Relaxed structures from a DFT study of H on Ge's site in GeSi3 (P-4m2)

They can include metastable forms and reference structures, such as a clean host or a free molecule. Learned potentials proposed many of the starting structures, and made any amorphous part.

A periodic cell (Ge11HSi36, charge +1), relaxed in r2SCAN:
48
Lattice="-3.8855 -7.7711 -5.4926 3.8855 -7.7711 5.4926 -7.7711 3.8855 5.4926" pbc="T T T"
Si -2.025 -9.686 -2.825
Si -2.02 -5.89 -2.843
Si -5.889 -5.861 -2.745
Si -1.98 -11.639 -1.422
Si -5.874 -7.789 -1.38
Si -1.976 -7.781 -1.426
Si -5.804 -3.895 -1.412
Si -1.978 -3.939 -1.437
Ge -0.024 -11.67 -0.029
Ge -3.902 -7.77 -0.018
Ge -0.019 -7.782 -0.012
Ge -7.732 -3.905 -0.016
Ge -3.89 -3.904 -0.001
Si -0.144 -13.652 1.343
Si -3.868 -9.706 1.376
Si -7.804 -5.837 1.393
Si -3.907 -5.845 1.4
Si -7.804 -1.96 1.385
Si -3.952 -1.968 1.415
Si -0.15 -1.939 1.355
Si 0.032 -9.702 1.474
Si 0.025 -5.86 1.475
Si -5.796 -9.707 2.716
Si -1.939 -9.725 2.748
Si -5.858 -5.842 2.747
Si -1.956 -5.837 2.749
Si 2 -9.698 2.837
Si 1.996 -5.872 2.84
Si -5.883 -1.967 2.756
Si -2.019 -1.949 2.757
Si -5.728 -11.655 4.021
Si -5.829 -7.786 4.085
Si -1.951 -7.78 4.095
Si -5.848 -3.905 4.093
Si -1.959 -3.906 4.099
Si -5.842 -0.016 4.086
Si 2.066 -7.789 4.37
H -6.912 -11.617 4.915
Ge -7.801 -0.014 5.448
Ge -3.9 -7.78 5.505
Ge -0.01 -7.796 5.519
Ge -3.905 -3.898 5.5
Ge -0.016 -3.893 5.494
Ge -3.927 -0.026 5.522
Si -3.895 -5.836 6.912
Si -0.042 -5.843 6.893
Si -3.887 -1.971 6.919
Si -1.954 -5.848 8.23

A periodic cell (Ge11HSi36, charge -1), relaxed in r2SCAN:
48
Lattice="-3.8855 -7.7711 -5.4926 3.8855 -7.7711 5.4926 -7.7711 3.8855 5.4926" pbc="T T T"
Si -3.924 -6.302 -4.06
Si -2.005 -9.669 -2.723
Si -5.847 -5.887 -2.736
Si -1.977 -5.859 -2.731
Si -1.953 -11.685 -1.425
Si -5.825 -3.901 -1.415
Si -1.965 -3.857 -1.405
Si -5.906 -7.771 -1.329
Si -1.922 -7.763 -1.35
Ge -0.031 -11.906 0.035
Ge -3.903 -7.753 0.004
Ge -7.771 -3.898 -0.006
Ge -3.905 -3.873 0.022
Ge -0.04 -3.638 0.039
Ge 0.002 -7.77 0.051
Si 0.016 -9.811 1.422
Si -3.876 -9.712 1.37
Si -7.825 -5.816 1.437
Si -3.921 -5.827 1.424
Si 0.009 -5.743 1.431
Si -7.803 -1.947 1.404
Si -3.933 -1.913 1.422
Si -0.064 -1.438 1.404
Si -5.815 -9.703 2.693
Si -1.946 -9.725 2.738
Si -1.956 -5.819 2.746
Si 1.933 -9.655 2.787
Si 1.92 -5.911 2.817
Si -5.875 -5.838 2.779
Si -5.878 -1.932 2.775
Si -1.971 -1.881 2.756
Si -5.754 -11.656 3.991
Si -5.866 -7.814 4.101
Si -1.951 -7.775 4.087
Si -5.851 -3.885 4.106
Si -1.937 -3.867 4.07
Si -5.879 0.036 4.109
Si 2.126 -7.797 4.292
H -7.044 -11.64 4.699
Ge 0.016 -7.789 5.445
Ge -3.908 -7.777 5.487
Ge -3.883 -3.877 5.484
Ge 0.001 -3.898 5.482
Ge -3.958 0.002 5.554
Si -0.002 -5.862 6.866
Si -3.912 -5.831 6.892
Si -3.932 -1.959 6.921
Si -1.934 -5.845 8.189

A periodic cell (Ge11HSi36, charge -3), relaxed in r2SCAN:
48
Lattice="-3.8855 -7.7711 -5.4926 3.8855 -7.7711 5.4926 -7.7711 3.8855 5.4926" pbc="T T T"
Si -2.047 -9.763 -2.841
Si -5.848 -5.818 -2.733
Si -1.935 -11.686 -1.455
Si -1.939 -7.837 -1.456
Si -5.824 -7.812 -1.447
Si -5.852 -3.894 -1.377
Si -1.911 -3.92 -1.438
Ge -7.884 -3.924 -0.079
Ge -3.879 -7.8 -0.018
Ge -3.858 -3.896 -0.017
Ge 0.013 -3.835 0.032
H -0.346 -14.592 0.361
Si -0.018 -1.66 1.12
Si -0.04 -13.535 1.396
Si -3.894 -9.738 1.411
Si 0.043 -9.695 1.41
Si -3.869 -5.851 1.385
Si -7.805 -5.847 1.377
Si 0.055 -5.816 1.405
Si -7.778 -2.002 1.364
Si -3.849 -1.947 1.387
Si -1.924 -9.73 2.743
Si -5.836 -5.871 2.718
Si -1.911 -5.853 2.741
Si -9.73 -1.985 2.712
Si -5.819 -1.979 2.716
Si -1.844 -1.972 2.669
Si -5.833 -9.837 2.783
Si 1.974 -9.685 2.794
Si 1.98 -5.963 2.825
Si -5.839 -7.829 4.053
Si -1.895 -7.795 4.102
Si -5.822 -3.922 4.07
Si -1.932 -3.89 4.068
Si -5.842 -0.025 4.054
Si -6.16 -11.737 4.236
Si 2.357 -7.863 4.311
Ge 0.138 -7.805 5.42
Ge -3.884 -7.806 5.468
Ge -7.773 -7.724 5.484
Ge -7.774 -3.873 5.487
Ge -3.875 -3.925 5.498
Ge 0.02 -3.917 5.49
Ge -3.885 -0.039 5.47
Si -3.878 -5.884 6.894
Si -0.012 -5.882 6.877
Si -3.883 -1.97 6.903
Si -1.937 -5.809 8.257

A periodic cell (Ge11HSi36, charge -2, atomic moments summing to 0.5 μB), relaxed in r2SCAN:
48
Lattice="-3.8855 -7.7711 -5.4926 3.8855 -7.7711 5.4926 -7.7711 3.8855 5.4926" pbc="T T T"
Si -2.036 -9.705 -2.738
Si -5.817 -5.849 -2.75
Si -2.023 -5.824 -2.735
Si -1.946 -11.682 -1.426
Si -5.881 -7.771 -1.379
Si -1.939 -7.765 -1.397
Si -5.838 -3.899 -1.399
Si -1.946 -3.863 -1.402
Ge -3.898 -7.753 -0.007
Ge -0.027 -7.77 0.042
Ge -7.782 -3.885 0.016
Ge -3.893 -3.869 0.018
Ge -0.045 -11.813 0.057
Ge -0.038 -3.727 0.065
Si -0.056 -1.58 1.332
Si -0.04 -13.938 1.353
Si 0.017 -9.773 1.407
Si -3.873 -9.706 1.375
Si -7.836 -5.824 1.436
Si -3.912 -5.824 1.419
Si 0.013 -5.776 1.416
Si -7.826 -1.94 1.427
Si -3.91 -1.919 1.425
Si -5.815 -9.694 2.705
Si -1.938 -9.72 2.748
Si -1.934 -1.923 2.746
Si 1.915 -9.645 2.812
Si 1.913 -5.92 2.824
Si -5.87 -5.835 2.771
Si -1.947 -5.827 2.753
Si -5.867 -1.935 2.766
Si -5.754 -11.656 3.995
Si -5.882 -7.794 4.111
Si -1.95 -7.776 4.102
Si -5.861 -3.884 4.109
Si -1.96 -3.875 4.09
Si -5.881 0.019 4.113
Si 2.164 -7.792 4.301
H -7.041 -11.629 4.748
Ge 0.041 -7.79 5.446
Ge -3.916 -7.775 5.499
Ge -3.903 -3.891 5.513
Ge 0.001 -3.901 5.488
Ge -3.933 -0.001 5.53
Si 0.007 -5.866 6.875
Si -3.93 -5.839 6.919
Si -3.934 -1.951 6.926
Si -1.933 -5.85 8.199

A periodic cell (Ge11HSi36, atomic moments summing to 0.4 μB), relaxed in r2SCAN:
48
Lattice="-3.8855 -7.7711 -5.4926 3.8855 -7.7711 5.4926 -7.7711 3.8855 5.4926" pbc="T T T"
Si -3.92 -6.157 -4.038
Si -1.982 -9.678 -2.708
Si -5.837 -5.859 -2.714
Si -1.97 -5.851 -2.723
Si -1.952 -11.673 -1.402
Si -1.92 -7.76 -1.354
Si -5.845 -3.891 -1.385
Si -1.973 -3.872 -1.384
Si -5.886 -7.765 -1.337
Ge -0.02 -11.866 0.021
Ge -3.892 -7.75 0.006
Ge 0.006 -7.771 0.049
Ge -7.802 -3.887 0.01
Ge -3.913 -3.875 0.033
Ge -0.036 -3.682 0.022
Si 0.006 -9.802 1.409
Si -3.862 -9.704 1.376
Si -7.82 -5.815 1.434
Si -3.91 -5.828 1.43
Si -0.006 -5.751 1.413
Si -7.804 -1.941 1.414
Si -3.908 -1.935 1.445
Si -0.043 -1.611 1.45
Si -5.802 -9.697 2.693
Si -1.934 -9.732 2.749
Si -5.868 -5.835 2.773
Si -1.947 -5.819 2.757
Si 1.931 -5.827 2.754
Si -5.869 -1.933 2.773
Si -1.957 -1.909 2.788
Si -5.778 -11.653 3.983
Si -5.853 -7.805 4.095
Si -1.941 -7.78 4.086
Si 1.897 -7.788 4.066
Si -5.85 -3.885 4.104
Si -1.944 -3.883 4.1
Si -5.868 0.031 4.105
H -7.063 -11.633 4.735
Ge -3.898 -7.786 5.484
Ge 0.003 -7.792 5.502
Ge -3.897 -3.883 5.495
Ge 0.003 -3.895 5.498
Ge -3.943 0.012 5.54
Si -3.89 -5.843 6.88
Si 0.017 -5.848 6.887
Si -3.903 -1.948 6.902
Si -5.826 -5.85 8.232
Si -1.927 -5.847 8.192

A periodic cell (Ge11HSi36, charge +1), relaxed in r2SCAN:
48
Lattice="-3.8855 -7.7711 -5.4926 3.8855 -7.7711 5.4926 -7.7711 3.8855 5.4926" pbc="T T T"
H -3.964 -7.098 -4.594
Si -1.927 -9.709 -2.724
Si -5.89 -5.755 -2.687
Si -1.939 -5.791 -2.699
Si -1.914 -11.689 -1.384
Si -1.951 -7.758 -1.382
Si -5.85 -7.734 -1.403
Si -2.008 -3.853 -1.395
Si -6.011 -3.828 -1.364
Ge -3.866 -11.648 -0.009
Ge -3.912 -7.764 0.003
Ge -8.104 -3.867 -0.04
Ge -3.984 -3.858 -0.005
Si -7.827 -5.815 1.349
Si -3.901 -9.718 1.402
Si 0.026 -9.721 1.408
Si -3.897 -5.814 1.384
Si 0.03 -5.834 1.419
Si -7.844 -1.934 1.353
Si -3.885 -1.915 1.367
Si -0.006 -2.087 1.516
Si -0.032 -13.534 1.551
Si -5.9 -9.728 2.675
Si -1.937 -9.706 2.722
Si -5.862 -5.833 2.684
Si -1.93 -5.809 2.712
Si -5.867 -1.945 2.659
Si -1.977 -1.908 2.743
Si -6.333 -11.689 3.992
Si -5.81 -7.795 4.016
Si -1.787 -7.766 4.046
Si 2.441 -7.795 4.012
Si -5.838 -3.887 4.018
Si -5.881 -0.006 4
Si -1.912 -3.89 4.074
Ge -3.816 -7.806 5.378
Ge 0.283 -7.753 5.439
Ge -3.899 -3.878 5.419
Ge -7.797 0.021 5.438
Ge -3.947 0.036 5.415
Ge -7.715 -7.801 5.481
Ge -7.749 -3.886 5.467
Si -3.892 -5.881 6.757
Si -3.898 -1.908 6.781
Si 0.014 -5.822 6.878
Si -2.013 -5.84 8.143
Si -5.76 -5.838 8.177
Si -5.753 -1.933 8.207

A periodic cell (Ge11HSi36, charge -2, atomic moments summing to 0.4 μB), relaxed in r2SCAN:
48
Lattice="-3.8855 -7.7711 -5.4926 3.8855 -7.7711 5.4926 -7.7711 3.8855 5.4926" pbc="T T T"
Si -1.988 -9.654 -2.789
Si -5.758 -5.825 -2.829
Si -1.979 -5.765 -2.789
Si -1.966 -11.622 -1.453
Si -5.829 -7.738 -1.43
Si -1.956 -7.712 -1.44
Si -5.837 -3.89 -1.429
Si -1.947 -3.837 -1.428
Ge -7.842 -3.822 -0.075
Ge -0.019 -11.671 -0.013
Ge -3.884 -11.634 0.016
Ge -0.024 -7.763 0
Ge -7.773 -7.721 -0.002
Ge -3.889 -7.742 -0.002
Ge -0.018 -3.884 0.005
Ge -3.885 -3.844 -0.014
H -0.529 -0.864 0.372
Si 0.068 -13.727 1.232
Si -3.905 -9.682 1.417
Si 0.016 -9.722 1.393
Si -3.893 -5.787 1.394
Si 0.012 -5.819 1.404
Si -7.794 -5.747 1.367
Si -7.778 -1.909 1.387
Si -3.89 -1.892 1.388
Si -0.087 -1.939 1.386
Si -1.936 -9.699 2.742
Si -5.848 -5.768 2.739
Si -5.836 -1.873 2.736
Si -5.835 -9.703 2.792
Si 1.922 -9.619 2.792
Si 1.933 -5.862 2.788
Si -1.943 -5.819 2.754
Si -1.974 -1.96 2.783
Si -1.916 -7.76 4.108
Si -5.843 -7.717 4.072
Si -1.971 -3.884 4.124
Si -5.839 -3.823 4.086
Si -5.84 0.077 4.083
Si 2.217 -7.745 4.235
Si -6.098 -11.531 4.276
Ge -3.887 -7.718 5.493
Ge 0.089 -7.727 5.454
Ge -3.912 -3.853 5.537
Si -3.9 -5.795 6.939
Si -0.018 -5.806 6.924
Si -3.895 -1.885 6.918
Si -1.97 -5.687 8.319

A periodic cell (Ge11HSi36, charge -2, atomic moments summing to 0.4 μB), relaxed in r2SCAN:
48
Lattice="-3.8855 -7.7711 -5.4926 3.8855 -7.7711 5.4926 -7.7711 3.8855 5.4926" pbc="T T T"
Si -2.083 -9.694 -2.839
Si -5.844 -5.843 -2.793
Si -1.933 -5.779 -2.727
Si -1.962 -11.637 -1.457
Si -1.96 -7.771 -1.452
Si -5.856 -7.796 -1.449
Si -5.905 -3.898 -1.424
Si -1.935 -3.869 -1.382
Ge -7.955 -3.882 -0.099
Ge -0.019 -11.584 -0.024
Ge -3.903 -7.768 -0.035
Ge -0.028 -7.73 -0.002
Ge -3.93 -3.875 -0.023
Ge -0.016 -3.805 0.058
H 0.3 -14.594 0.447
Si -0.143 -1.724 1.237
Si -7.814 -1.949 1.341
Si 0.04 -13.481 1.415
Si -3.914 -9.712 1.369
Si 0.014 -9.671 1.407
Si -7.862 -5.804 1.353
Si -3.911 -5.826 1.376
Si 0.037 -5.799 1.424
Si -3.914 -1.927 1.381
Si -5.851 -9.751 2.716
Si -1.959 -9.723 2.718
Si -5.887 -5.817 2.699
Si -1.948 -5.843 2.731
Si -1.953 -1.982 2.712
Si -5.873 -1.925 2.705
Si 1.956 -9.689 2.782
Si 1.981 -5.906 2.823
Si -5.857 -7.775 4.029
Si -5.888 0.029 4.05
Si -6.167 -11.647 4.093
Si -1.909 -7.792 4.074
Si -5.864 -3.872 4.055
Si -1.987 -3.898 4.074
Si 2.289 -7.863 4.25
Ge -3.899 -7.766 5.44
Ge 0.118 -7.794 5.411
Ge -3.928 -3.901 5.49
Ge -0.018 -3.899 5.465
Ge -3.929 0.007 5.451
Si -0.022 -5.865 6.843
Si -3.908 -5.858 6.877
Si -3.915 -1.929 6.869
Si -1.957 -5.782 8.212

A periodic cell (Ge23HSi72, charge -1), relaxed in r2SCAN:
96
Lattice="7.7711 0 -10.9852 3.8855 11.6566 -5.4926 7.7711 3.8855 10.9852" pbc="T T T"
Si 11.419 10.351 -15.392
Si 9.734 7.823 -12.459
Si 9.676 11.672 -12.369
Si 13.606 11.659 -12.395
Ge 7.798 7.731 -11.022
Ge 11.654 7.79 -11.024
Ge 11.651 11.66 -10.998
Ge 7.78 3.665 -10.919
Si 7.786 5.745 -9.608
Si 11.658 5.841 -9.608
Si 7.789 9.68 -9.597
Si 11.658 9.715 -9.594
Si 15.543 13.584 -9.589
Si 7.784 1.577 -9.522
Si 5.839 1.939 -8.228
Si 9.7 1.957 -8.207
Si 9.719 5.841 -8.25
Si 9.73 9.704 -8.231
Si 13.594 9.701 -8.237
Si 13.605 13.592 -8.242
Si 5.963 11.685 -7.016
Si 5.843 3.905 -6.92
Si 9.727 3.912 -6.893
Si 5.804 7.791 -6.894
Si 9.724 7.76 -6.87
Si 13.594 7.756 -6.888
Si 13.606 11.646 -6.895
Si 9.739 11.668 -6.91
Ge 7.777 3.9 -5.499
Ge 11.66 3.883 -5.477
Ge 7.756 7.79 -5.496
Ge 11.669 11.635 -5.489
Ge 15.546 11.645 -5.49
Ge 7.81 11.67 -5.505
Ge 11.679 7.715 -5.441
Si 7.783 1.949 -4.101
Si 3.922 2 -4.13
Si 7.777 5.842 -4.096
Si 3.874 5.95 -4.131
Si 7.719 9.739 -4.094
Si 11.652 9.684 -4.076
Si 15.534 9.699 -4.083
Si 11.631 13.587 -4.091
Si 15.481 13.584 -4.068
Si 11.732 5.761 -3.995
Si 5.658 9.856 -2.92
Si 1.998 1.99 -2.804
Si 5.846 1.967 -2.759
Si 1.947 5.84 -2.754
Si 5.812 5.876 -2.775
Si 9.685 9.708 -2.755
Si 17.475 13.694 -2.822
Si 9.724 5.818 -2.742
Si 13.6 9.646 -2.722
Si 9.693 13.592 -2.746
Si 13.556 13.56 -2.728
Si 13.692 5.644 -2.574
Si 5.774 7.873 -1.513
Si 1.926 3.881 -1.393
Si 5.824 3.92 -1.422
Si 9.719 3.876 -1.403
Si 13.626 7.678 -1.369
Si 9.71 7.766 -1.406
Si 9.703 11.644 -1.403
Si 13.59 11.607 -1.395
Si 13.779 3.628 -1.13
H 0.842 0.124 -0.697
Ge 7.725 7.79 -0.06
Ge 11.666 3.843 0.002
Ge 3.885 3.886 -0.01
Ge 7.766 3.88 -0.008
Ge 11.658 7.74 0.005
Ge 7.763 11.635 0.006
Ge 11.645 11.629 0.007
Si 3.862 1.948 1.408
Si 7.753 5.838 1.372
Si 11.662 5.793 1.408
Si 7.764 9.69 1.397
Si 11.646 9.685 1.407
Si 11.638 13.574 1.409
Si 5.823 5.826 2.735
Si 9.705 5.808 2.732
Si 13.605 9.729 2.73
Si 13.616 13.584 2.708
Si 9.699 9.667 2.75
Si 9.693 13.565 2.761
Si 5.821 3.881 4.088
Si 9.694 3.864 4.09
Si 9.703 7.735 4.098
Si 9.715 11.613 4.075
Ge 7.76 3.866 5.501
Ge 11.639 3.89 5.508
Ge 7.756 7.742 5.514
Ge 11.672 7.849 5.463
Ge 11.624 11.899 5.502
Si 7.771 5.793 6.929

A periodic cell (Ge23HSi72, atomic moments summing to 0.4 μB), relaxed in r2SCAN:
96
Lattice="7.7711 0 -10.9852 3.8855 11.6566 -5.4926 7.7711 3.8855 10.9852" pbc="T T T"
Si 9.718 9.751 -13.723
Si 9.733 7.769 -12.411
Si 9.684 11.652 -12.342
Si 13.638 11.655 -12.338
Ge 7.763 3.649 -10.958
Ge 11.659 7.768 -10.988
Ge 11.661 11.654 -10.978
Si 7.738 1.547 -9.559
Si 7.768 5.715 -9.597
Si 11.654 5.819 -9.588
Si 7.797 9.663 -9.617
Si 11.663 9.709 -9.581
Si 15.559 13.614 -9.571
Si 9.706 5.805 -8.251
Si 5.824 1.898 -8.226
Si 9.69 1.882 -8.247
Si 5.829 5.822 -8.237
Si 9.719 9.704 -8.245
Si 13.603 9.714 -8.235
Si 5.906 11.645 -7.017
Si 5.848 3.877 -6.913
Si 9.695 3.856 -6.923
Si 5.824 7.79 -6.893
Si 9.704 7.759 -6.907
Si 13.599 7.767 -6.903
Si 9.711 11.652 -6.899
Si 13.604 11.658 -6.894
H 4.621 11.626 -6.266
Ge 3.902 3.947 -5.513
Ge 7.775 3.881 -5.493
Ge 11.644 3.869 -5.519
Ge 7.768 7.772 -5.496
Ge 11.652 7.758 -5.506
Ge 3.888 8.004 -5.466
Ge 7.762 11.649 -5.503
Ge 11.658 11.645 -5.494
Ge 15.547 11.662 -5.488
Si 7.78 1.941 -4.085
Si 3.906 1.985 -4.109
Si 7.77 5.829 -4.093
Si 11.649 5.809 -4.111
Si 3.893 5.936 -4.106
Si 7.754 9.715 -4.09
Si 11.651 9.695 -4.091
Si 15.546 9.712 -4.091
Si 3.864 10.098 -4.067
Si 11.649 13.593 -4.096
Si 15.544 13.602 -4.081
Si 1.95 5.823 -2.752
Si 9.717 5.825 -2.752
Si 13.597 5.813 -2.76
Si 9.703 13.592 -2.756
Si 13.596 13.594 -2.75
Si 5.835 1.948 -2.746
Si 9.725 1.946 -2.742
Si 5.826 5.85 -2.748
Si 9.704 9.709 -2.75
Si 13.604 9.692 -2.746
Si 5.808 9.765 -2.745
Si 1.929 3.861 -1.396
Si 5.821 3.894 -1.406
Si 9.715 3.888 -1.403
Si 13.58 3.895 -1.403
Si 13.607 7.736 -1.4
Si 5.822 7.795 -1.411
Si 9.715 7.767 -1.405
Si 13.598 11.641 -1.414
Si 9.716 11.652 -1.407
Ge 3.878 3.876 -0.003
Ge 7.769 3.888 -0.002
Ge 11.66 3.886 0.009
Ge 7.773 7.791 -0.001
Ge 11.659 7.76 0.001
Ge 11.658 11.648 -0.005
Ge 15.557 11.581 -0.032
Ge 7.803 11.661 0.036
Si 3.868 1.928 1.398
Si 7.768 5.835 1.394
Si 11.653 5.822 1.412
Si 7.788 9.72 1.427
Si 11.662 9.707 1.402
Si 11.664 13.594 1.392
Si 5.827 5.826 2.738
Si 9.711 5.834 2.748
Si 13.638 13.565 2.689
Si 9.734 9.728 2.766
Si 9.733 13.619 2.756
Si 5.823 3.879 4.077
Si 9.707 3.884 4.085
Si 9.716 7.779 4.092
Si 9.728 11.688 4.103
Ge 7.764 3.881 5.483
Ge 11.636 3.885 5.512
Ge 7.767 7.771 5.489
Si 7.772 5.824 6.884
Si 9.739 5.852 8.192

A periodic cell (Ge11HSi36, charge -1), relaxed in r2SCAN:
48
Lattice="-3.8855 -7.7711 -5.4926 3.8855 -7.7711 5.4926 -7.7711 3.8855 5.4926" pbc="T T T"
Si -1.946 -5.857 -2.718
Si -5.88 -5.742 -2.654
Si -1.932 -11.697 -1.412
Si -5.785 -7.77 -1.44
Si -1.936 -7.836 -1.399
Si -1.944 -3.89 -1.422
Si -5.947 -3.833 -1.32
Ge -3.87 -11.656 0.016
Ge -3.89 -7.822 0.041
Ge -8.001 -3.935 0.001
Ge -3.901 -3.885 -0.004
H -0.328 -14.718 0.734
Si 0.28 -1.792 1.106
Si 0.004 -9.722 1.404
Si -7.718 -5.873 1.391
Si -3.849 -5.845 1.394
Si 0.017 -5.838 1.377
Si -7.784 -1.998 1.393
Si -3.795 -1.937 1.369
Si -0.062 -13.502 1.523
Si -3.96 -9.772 1.499
Si -1.744 -1.855 2.57
Si -9.667 -5.88 2.72
Si -5.784 -5.896 2.735
Si -1.902 -5.811 2.734
Si -5.784 -2.016 2.686
Si -1.947 -9.707 2.761
Si -5.952 -9.891 2.889
Si -1.855 -3.813 3.998
Si -5.819 -0.101 4.038
Si -5.804 -7.856 4.076
Si -1.836 -7.757 4.085
Si 2.317 -7.777 4.056
Si -5.792 -3.941 4.059
Si -6.415 -11.924 4.383
Ge -3.826 -3.888 5.436
Ge -3.857 -0.038 5.449
Ge -7.747 -7.77 5.489
Ge -3.826 -7.827 5.459
Ge 0.205 -7.754 5.46
Ge -7.747 -3.899 5.474
Ge -7.739 -0.009 5.458
Si -3.872 -5.875 6.823
Si -0.012 -5.821 6.928
Si -3.874 -1.965 6.871
Si -5.799 -5.825 8.201
Si -5.818 -1.979 8.212
Si -2.012 -5.879 8.275

A periodic cell (Ge11HSi36, charge -1), relaxed in r2SCAN:
48
Lattice="-3.8855 -7.7711 -5.4926 3.8855 -7.7711 5.4926 -7.7711 3.8855 5.4926" pbc="T T T"
Si -2.083 -5.841 -2.891
Si -5.851 -5.755 -2.791
Si -5.829 -7.707 -1.47
Si -1.995 -3.883 -1.475
Si -1.877 -11.61 -1.387
Si -1.941 -7.73 -1.448
Si -5.948 -3.834 -1.427
Ge -8.027 -3.851 -0.096
Ge -3.861 -11.628 -0.025
Ge -3.89 -7.737 -0.043
Ge -3.947 -3.847 -0.043
H 0.332 -0.929 0.512
Si -0.193 -13.741 1.168
Si -7.801 -5.786 1.326
Si -7.851 -1.923 1.329
Si -3.876 -1.885 1.329
Si -3.871 -9.678 1.367
Si 0.065 -5.855 1.418
Si -3.873 -5.796 1.357
Si 0.054 -2.056 1.427
Si 0.098 -9.671 1.461
Si -5.846 -9.684 2.667
Si -1.915 -9.667 2.719
Si -5.837 -5.788 2.677
Si -1.914 -5.797 2.712
Si -5.857 -1.908 2.652
Si -1.939 -1.897 2.697
Si -9.675 -5.829 2.764
Si -6.244 -11.628 3.986
Si -5.82 -7.742 4.016
Si -5.822 -3.845 4.019
Si -1.916 -3.844 4.043
Si -5.869 0.035 3.998
Si -1.821 -7.728 4.068
Si 2.582 -7.558 4.289
Ge -3.846 -7.757 5.411
Ge 0.257 -7.706 5.413
Ge -3.88 -3.849 5.434
Ge -7.792 -0.064 5.443
Ge -3.909 0.053 5.397
Ge -7.711 -7.761 5.524
Ge -7.748 -3.881 5.468
Si -3.897 -5.82 6.813
Si -3.871 -1.869 6.792
Si -0.015 -5.804 6.863
Si -1.981 -5.784 8.157
Si -5.691 -5.704 8.337
Si -5.717 -1.897 8.256

A periodic cell (Ge11HSi36, charge +1), relaxed in HSE06:
48
Lattice="-3.8855 -7.7711 -5.4926 3.8855 -7.7711 5.4926 -7.7711 3.8855 5.4926" pbc="T T T"
Si -2.022 -9.681 -2.821
Si -2.012 -5.895 -2.839
Si -5.894 -5.867 -2.739
Si -1.983 -11.638 -1.424
Si -5.87 -7.79 -1.373
Si -1.975 -7.78 -1.417
Si -5.809 -3.897 -1.413
Si -1.985 -3.939 -1.438
Ge -0.024 -11.683 -0.033
Ge -3.901 -7.774 -0.01
Ge -0.013 -7.782 -0.006
Ge -7.74 -3.907 -0.017
Ge -3.895 -3.906 0.002
Si -0.141 -13.651 1.359
Si -3.871 -9.711 1.378
Si -7.802 -5.836 1.393
Si -3.908 -5.847 1.401
Si -7.801 -1.961 1.378
Si -3.954 -1.966 1.408
Si -0.15 -1.946 1.368
Si 0.036 -9.71 1.474
Si 0.031 -5.854 1.475
Si -5.8 -9.708 2.718
Si -1.94 -9.727 2.747
Si -5.859 -5.84 2.75
Si -1.955 -5.837 2.747
Si 2 -5.873 2.843
Si -5.884 -1.966 2.756
Si -2.027 -1.943 2.758
Si -5.741 -11.655 4.026
Si -5.824 -7.786 4.085
Si -1.946 -7.781 4.089
Si -5.844 -3.903 4.094
Si -1.957 -3.904 4.092
Si -5.836 -0.015 4.084
Si 2.053 -7.791 4.355
H -6.923 -11.618 4.911
Ge -7.801 -0.005 5.44
Ge -3.893 -7.779 5.502
Ge -0.012 -7.791 5.521
Ge -3.9 -3.894 5.498
Ge -0.018 -3.891 5.491
Ge -3.926 -0.022 5.524
Si -3.891 -5.834 6.902
Si -0.042 -5.838 6.89
Si -3.886 -1.97 6.915
Si -1.956 -5.847 8.23
Si -5.763 -5.814 8.327

A periodic cell (Ge11HSi36, net moment 1 μB), relaxed in HSE06:
48
Lattice="-3.8855 -7.7711 -5.4926 3.8855 -7.7711 5.4926 -7.7711 3.8855 5.4926" pbc="T T T"
Si -3.92 -6.157 -4.038
Si -1.982 -9.678 -2.708
Si -5.837 -5.859 -2.714
Si -1.97 -5.851 -2.723
Si -1.952 -11.673 -1.402
Si -1.92 -7.76 -1.354
Si -5.845 -3.891 -1.385
Si -1.973 -3.872 -1.384
Si -5.886 -7.765 -1.337
Ge -0.02 -11.866 0.021
Ge -3.892 -7.75 0.006
Ge 0.006 -7.771 0.049
Ge -7.802 -3.887 0.01
Ge -3.913 -3.875 0.033
Ge -0.036 -3.682 0.022
Si 0.006 -9.802 1.409
Si -3.862 -9.704 1.376
Si -7.82 -5.815 1.434
Si -3.91 -5.828 1.43
Si -0.006 -5.751 1.413
Si -7.804 -1.941 1.414
Si -3.908 -1.935 1.445
Si -0.043 -1.611 1.45
Si -5.802 -9.697 2.693
Si -1.934 -9.732 2.749
Si -5.868 -5.835 2.773
Si -1.947 -5.819 2.757
Si 1.931 -5.827 2.754
Si -5.869 -1.933 2.773
Si -1.957 -1.909 2.788
Si -5.778 -11.653 3.983
Si -5.853 -7.805 4.095
Si -1.941 -7.78 4.086
Si 1.897 -7.788 4.066
Si -5.85 -3.885 4.104
Si -1.944 -3.883 4.1
Si -5.868 0.031 4.105
H -7.063 -11.633 4.735
Ge -3.898 -7.786 5.484
Ge 0.003 -7.792 5.502
Ge -3.897 -3.883 5.495
Ge 0.003 -3.895 5.498
Ge -3.943 0.012 5.54
Si -3.89 -5.843 6.88
Si 0.017 -5.848 6.887
Si -3.903 -1.948 6.902
Si -5.826 -5.85 8.232
Si -1.927 -5.847 8.192
